Relaxed structures from a DFT study of Hf on In's site next to a vacancy of Ga in InGaZnO4 (P2/m); Ga and Zn ordered in rows, on the In site with 6 O at a mean 2.19 Å

They can include metastable forms, forms that only their symmetry keeps from distorting, and reference structures, such as a clean host or a free molecule. Many lattices were held, and may come from another functional. Learned potentials proposed many of the starting structures, and made any amorphous part.

A supercell with the defect (23 Ga, 1 Hf, 23 In, 96 O and 24 Zn atoms, charge -1, net moment 1 μB), relaxed in HSE06:
167
Lattice="-6.6269 -7.6318 8.5523 -6.6422 7.5823 -8.6074 -3.3892 -9.5682 -8.6349" pbc="T T T"
O -9.964 -1.947 -14.923
Ga -8.349 -2.92 -14.736
O -13.338 -5.797 -12.841
O -6.697 -5.756 -12.823
O -8.366 -2.939 -12.79
O -10.008 -0.073 -12.789
O -9.998 -5.794 -12.674
O -11.652 -2.927 -12.689
O -8.293 2.81 -12.651
In -11.674 -4.846 -11.708
In -8.357 -4.827 -11.691
In -10.012 -1.984 -11.674
In -6.695 -1.98 -11.608
In -8.341 0.884 -11.637
O -11.734 -6.742 -10.718
O -6.721 -3.899 -10.65
O -8.392 -1.042 -10.652
O -8.295 -6.707 -10.615
O -10.026 -3.895 -10.54
Zn -11.646 -6.773 -8.743
Ga -8.389 -6.757 -8.688
Zn -5.048 -6.728 -8.7
Zn -6.697 -3.868 -8.666
Zn -8.337 -1.016 -8.665
Zn -9.967 1.836 -8.693
Ga -6.651 1.83 -8.705
Ga -13.36 -9.614 -8.641
O -9.966 -7.628 -8.572
Ga -10.025 -3.9 -8.599
Ga -8.316 4.696 -8.598
Zn -10 -9.578 -8.516
O -6.711 3.7 -8.464
O -13.371 -7.713 -8.395
O -6.76 -7.713 -8.426
O -8.408 -4.869 -8.417
O -10.063 -2.01 -8.415
O -8.246 0.934 -8.378
O -4.987 -4.794 -8.276
O -6.614 -1.924 -8.332
O -11.622 -4.861 -8.243
O -9.946 -9.867 -6.516
O -13.374 -9.649 -6.483
O -6.749 -9.648 -6.462
O -15.053 -6.769 -6.491
O -8.191 -6.631 -6.534
O -10.045 -3.858 -6.459
O -3.409 -3.865 -6.431
O -13.281 -3.792 -6.367
O -11.684 -1.025 -6.45
O -8.252 -0.954 -6.366
O -5.059 -1.014 -6.422
O -6.703 1.837 -6.433
O -8.315 4.676 -6.447
O -4.975 -6.695 -6.331
O -6.625 -3.805 -6.34
O -9.881 1.867 -6.347
O -4.936 4.76 -6.33
Ga -11.669 -4.76 -6.164
Ga -8.352 -10.566 -6.118
Zn -11.646 -10.532 -6.059
Zn -5.032 -10.537 -6.076
Zn -13.326 -7.706 -6.147
Ga -3.361 -7.652 -6.12
Ga -5.012 -4.803 -6.148
Ga -6.638 -1.923 -6.109
Ga -8.271 0.918 -6.095
Zn -6.655 -7.749 -6.038
Zn -8.364 -4.744 -6.016
Zn -9.975 -1.927 -6.038
Zn -3.367 -1.921 -6.042
Zn -5.008 0.915 -6.04
Zn -6.63 3.744 -6.018
O -11.837 -6.532 -5.786
O -8.33 -10.546 -4.178
O -5.016 -4.811 -4.211
O -11.608 -4.657 -4.162
O -13.295 -1.943 -4.218
O -6.668 -1.942 -4.178
O -8.294 0.905 -4.169
O -9.982 -13.369 -4.123
O -11.654 -10.533 -4.074
O -13.345 -7.746 -4.088
O -9.971 -7.686 -4.084
O -6.662 -7.664 -4.069
O -8.315 -4.795 -4.057
O -9.927 -1.905 -4.058
O -3.32 -1.909 -4.058
O -11.602 0.938 -4.106
O -4.978 0.929 -4.044
Hf -11.614 -6.698 -3.619
In -11.664 -12.444 -3.119
In -8.344 -12.434 -3.081
In -9.996 -9.566 -3.091
In -6.681 -9.579 -3.058
In -8.35 -6.728 -3.055
In -5.02 -6.705 -3.079
In -6.66 -3.849 -3.08
In -3.341 -3.835 -3.086
In -11.623 -0.975 -3.094
In -1.67 -0.952 -3.068
In -9.955 1.87 -3.099
In -3.307 1.894 -3.11
In -13.293 -3.839 -3.046
In -9.966 -3.811 -3.011
In -8.295 -0.978 -2.996
In -4.989 -0.976 -3.002
In -6.625 1.859 -2.968
O -10.134 -5.792 -2.187
O -11.689 -14.358 -2.134
O -6.688 -11.503 -2.061
O -11.674 -8.537 -2.056
O -13.193 -5.823 -2.102
O -3.377 -5.75 -2.074
O -11.659 -2.853 -2.055
O -5.008 -2.934 -2.084
O -8.347 -14.336 -1.974
O -10.006 -11.487 -1.969
O -8.328 -8.651 -2.047
O -5.01 -8.606 -1.953
O -6.672 -5.76 -1.957
O -6.656 -0.063 -2.016
O -9.99 0.001 -1.952
O -3.27 0.016 -1.968
O -8.298 -2.915 -1.942
O -1.686 -2.861 -1.935
Zn -10.014 -5.771 -0.21
Zn -6.679 -11.472 -0.079
Ga -11.669 -8.612 -0.133
Zn -8.336 -8.612 -0.078
Zn -11.628 -2.897 -0.076
Zn -4.972 -2.889 -0.085
Ga -8.364 -14.337 -0.028
Ga -10.019 -11.484 -0.032
Ga -5.018 -8.607 -0.016
Ga -6.677 -5.745 -0.014
Ga -8.323 -2.894 0.016
Ga -3.31 -0.03 -0.022
O -10.074 -9.597 0.14
O -8.402 -1.03 0.1
O -9.964 -15.268 0.245
O -8.403 -12.454 0.168
O -11.693 -6.754 0.184
O -5.057 -6.724 0.186
O -6.699 -3.867 0.182
O -4.853 -0.977 0.153
O -1.696 -1 0.213
O -6.613 -9.525 0.286
O -8.299 -6.652 0.258
O -9.927 -3.853 0.253
O -3.261 -3.82 0.304
O -11.58 -0.953 0.301
O -6.696 -5.757 2.119
O -8.36 -2.929 2.119
O -8.269 -8.554 2.218
O -9.921 -5.721 2.268
O -4.875 -2.877 2.255
Ga -8.304 -6.666 2.42
Ga -9.946 -3.847 2.428
Zn -8.321 -12.418 2.526
Ga -6.652 -9.511 2.451
Zn -4.985 -6.666 2.517
Zn -6.626 -3.799 2.517
Ga -3.278 -3.829 2.457
O -8.273 -6.681 4.356
In -6.626 -5.717 5.511
O -6.658 -7.628 6.502
Zn -6.628 -7.629 8.484
